Relaxed surfaces of BiFeO3 (Cc)

Miller indices refer to the conventional cell with roughly a = 10.7 Å, b = 5.3 Å, c = 5.3 Å, beta = 117.7°. A slab's termination, or an adsorbate's site, needn't be the most stable one. Unless it was free, the lattice is the bulk crystal's, which may come from another functional.

A (11-1) slab (12 Bi, 12 Fe and 36 O atoms), relaxed in r2SCAN+U with the first 20 atoms held:
60
Lattice="7.5608 0 0 0.3829 9.5099 0 0 0 23.9597" pbc="T T F"
O 5.233 1.258 11.018
Fe 5.056 3.106 11.007
O 1.644 6.013 11.018
Fe 1.468 7.861 11.007
Fe 1.184 3.11 11.1
O 3.154 3.698 11.072
O 6.911 3.783 11.086
Fe 5.155 7.865 11.1
O 3.322 8.538 11.086
O 7.126 8.453 11.072
O 1.12 1.272 11.351
O 5.092 6.027 11.351
Bi 6.66 0.445 12.667
Bi 3.071 5.2 12.667
Bi 2.737 0.451 12.81
Bi 6.709 5.206 12.81
O 1.292 3.857 12.926
O 5.263 8.612 12.926
O 5.055 3.774 12.952
O 1.466 8.529 12.952
O 3.072 3.496 7.198
O 6.871 3.474 7.213
O 3.282 8.229 7.213
O 7.044 8.25 7.197
Fe 1.194 2.906 7.373
Fe 4.925 2.932 7.392
Fe 1.336 7.687 7.392
Fe 5.165 7.661 7.373
O 1.189 1.096 7.496
O 5.161 5.851 7.496
O 4.847 1.106 7.607
O 1.258 5.861 7.606
Bi 2.841 0.302 8.729
Bi 6.813 5.057 8.729
Bi 6.543 0.264 8.89
Bi 2.954 5.019 8.89
O 5.024 3.639 9.147
O 1.435 8.394 9.147
O 1.281 3.567 9.181
O 5.253 8.322 9.181
Fe 1.252 3.273 14.809
Fe 5.223 8.028 14.809
O 1.472 1.42 14.889
Fe 4.992 3.258 14.892
O 3.145 3.921 14.894
O 6.928 3.867 14.863
O 5.443 6.174 14.89
Fe 1.403 8.013 14.892
O 3.34 8.622 14.863
O 7.116 8.676 14.894
O 5.043 1.412 15.1
O 1.454 6.167 15.1
Bi 2.746 0.526 16.463
Bi 6.444 0.493 16.519
Bi 2.855 5.248 16.519
Bi 6.717 5.28 16.463
O 1.247 3.919 16.742
O 5.05 4.012 16.737
O 5.218 8.674 16.743
O 1.461 8.767 16.737

A (010) slab (8 Bi, 8 Fe and 24 O atoms), relaxed in r2SCAN+U:
40
Lattice="5.3501 0 0 0.5411 9.5022 0 0 0 25.0138" pbc="T T F"
O 0.847 5.587 7.379
Bi 2.931 4.602 7.491
Fe 0.698 7.36 7.594
O 4.699 8.249 8.397
O 2.016 8.269 8.38
O 4.332 3.247 8.598
O 1.755 3.274 8.6
O 3.298 5.734 9.236
Fe 3.312 7.598 9.572
Bi 0.293 4.492 9.72
Bi 5.296 0.048 9.957
Fe 3.04 2.622 9.966
O 3.141 0.785 10.225
O 2.082 8.018 11.124
O 4.762 8.004 11.051
O 1.703 3.322 11.226
O 4.406 3.297 11.227
O 0.462 0.814 12.203
Bi 3.178 9.436 12.341
Fe 0.372 2.653 12.52
Fe 0.643 7.404 12.494
Bi 2.907 4.685 12.673
O 0.733 5.565 12.811
O 4.676 8.048 13.787
O 1.973 8.073 13.788
O 1.812 3.267 13.89
O 4.492 3.253 13.962
O 3.412 5.536 14.788
Fe 3.311 7.373 15.047
Bi 5.567 4.8 15.057
Bi 0.563 9.243 15.294
Fe 3.042 2.847 15.442
O 3.028 0.983 15.777
O 2.026 8.025 16.414
O 4.603 7.998 16.416
O 1.745 3.518 16.634
O 4.428 3.498 16.617
Fe 0.428 2.609 17.419
Bi 3.201 9.354 17.523
O 0.576 0.836 17.635

A (110) slab (12 Bi, 12 Fe and 36 O atoms), relaxed in r2SCAN+U with the first 20 atoms held:
60
Lattice="5.3501 0 0 0.5411 10.9011 0 0 0 27.2926" pbc="T T F"
Bi 0.478 4.922 11.887
Bi 3.424 10.372 11.887
O 2.043 3.062 12.264
O 4.718 3.068 12.254
O 2.314 8.518 12.254
O 4.989 8.512 12.264
O 0.732 0.172 12.434
O 3.677 5.622 12.434
Fe 0.652 1.865 13.192
Fe 3.597 7.315 13.192
Bi 3.153 3.712 14.039
Bi 0.749 9.162 14.039
O 1.002 4.544 14.353
O 3.948 9.994 14.353
O 2.039 1.846 14.599
O 4.984 7.296 14.599
O 4.714 1.812 14.658
O 2.309 7.263 14.658
Fe 3.327 0.62 15.406
Fe 0.922 6.07 15.406
Bi 2.908 2.005 7.334
Bi 0.503 7.455 7.334
O 4.363 0.299 7.634
O 1.958 5.75 7.634
O 1.783 0.261 7.66
O 4.728 5.712 7.66
O 0.835 2.796 7.85
O 3.78 8.246 7.851
Fe 0.695 4.523 8.534
Fe 3.64 9.973 8.534
Bi 0.318 0.952 9.167
Bi 3.264 6.403 9.167
O 3.296 2.003 9.439
O 0.891 7.453 9.439
O 4.711 4.503 10.024
O 1.972 4.567 10.032
O 2.307 9.954 10.024
O 4.918 10.018 10.032
Fe 3.289 3.372 10.703
Fe 0.885 8.822 10.703
Bi 0.53 2.341 16.449
Bi 3.477 7.79 16.449
O 2.061 0.547 16.955
O 4.723 0.527 16.975
O 2.319 5.977 16.976
O 5.007 5.998 16.955
O 3.681 3.102 17.228
O 1.274 8.553 17.229
Fe 3.619 4.82 18.011
Fe 1.214 10.271 18.012
Bi 3.234 1.302 18.636
Bi 0.829 6.753 18.637
O 1.058 2.046 18.952
O 4.007 7.498 18.953
O 5.031 4.841 19.334
O 2.625 10.29 19.336
O 2.394 4.713 19.447
O 5.337 10.169 19.448
Fe 0.983 3.669 19.712
Fe 3.93 9.12 19.714

A (111) slab (16 Bi, 16 Fe and 48 O atoms), relaxed in r2SCAN+U with the first 40 atoms held:
80
Lattice="7.5608 0 0 0.372 11.9089 0 0 0 25.163" pbc="T T F"
O 1.83 3.933 10.246
O 2.016 9.888 10.246
O 5.241 0.975 10.321
O 5.427 6.93 10.321
O 1.478 1.056 10.353
O 1.664 7.011 10.353
O 5.278 3.733 10.512
O 5.464 9.687 10.512
Bi 3.257 2.259 11.005
Bi 3.443 8.213 11.005
Bi 6.895 2.172 11.119
Bi 7.081 8.127 11.119
Fe 1.654 5.369 11.41
Fe 1.84 11.323 11.41
Fe 5.341 5.313 11.484
Fe 5.527 11.267 11.484
O 7.312 5.785 11.836
O 7.498 11.74 11.836
O 3.508 5.842 11.9
O 3.694 11.797 11.9
O 5.616 1.655 13.263
O 1.652 4.651 13.338
O 5.802 7.609 13.263
O 1.838 10.605 13.338
O 5.449 4.732 13.37
O 5.635 10.686 13.37
O 1.503 1.454 13.528
O 1.689 7.408 13.528
Bi 7.229 5.935 14.021
Bi 7.415 11.889 14.021
Bi 3.306 5.848 14.136
Bi 3.492 11.803 14.136
Fe 5.439 3.09 14.427
Fe 5.625 9.044 14.427
Fe 1.566 3.034 14.501
Fe 1.752 8.988 14.501
O 3.537 3.506 14.853
O 7.294 3.564 14.917
O 3.723 9.461 14.853
O 7.48 9.518 14.917
O 5.142 2.888 7.105
O 5.359 8.62 7.064
O 1.449 2.946 7.222
O 1.705 8.941 7.245
Bi 7.07 10.057 7.213
Bi 6.787 4.101 7.515
O 1.399 5.766 7.705
O 5.475 5.852 7.71
O 5.736 11.607 7.711
O 1.379 11.634 7.787
Bi 2.879 4.216 8.072
Bi 3.029 10.239 8.169
Fe 5.193 1.43 8.342
Fe 1.282 1.46 8.426
Fe 1.514 7.438 8.421
Fe 5.403 7.492 8.411
O 7.229 8.256 8.849
O 3.306 1.945 8.87
O 7.043 2.211 8.884
O 3.54 8.005 8.901
O 2.014 5.285 16.332
O 5.59 8.226 16.316
O 2.157 11.175 16.285
O 5.377 2.415 16.379
O 1.667 2.46 16.384
O 1.807 8.354 16.386
O 5.327 5.103 16.581
O 5.591 10.843 16.689
Bi 3.562 3.797 17.006
Bi 3.7 9.763 17.015
Bi 7.228 3.284 17.109
Bi 7.352 9.308 17.082
Fe 1.651 0.804 17.38
Fe 1.845 6.775 17.432
Fe 5.187 0.71 17.453
Fe 5.456 6.706 17.474
O 7.329 1.172 17.755
O 7.439 7.058 17.879
O 3.358 0.86 18.059
O 3.65 6.909 18.071
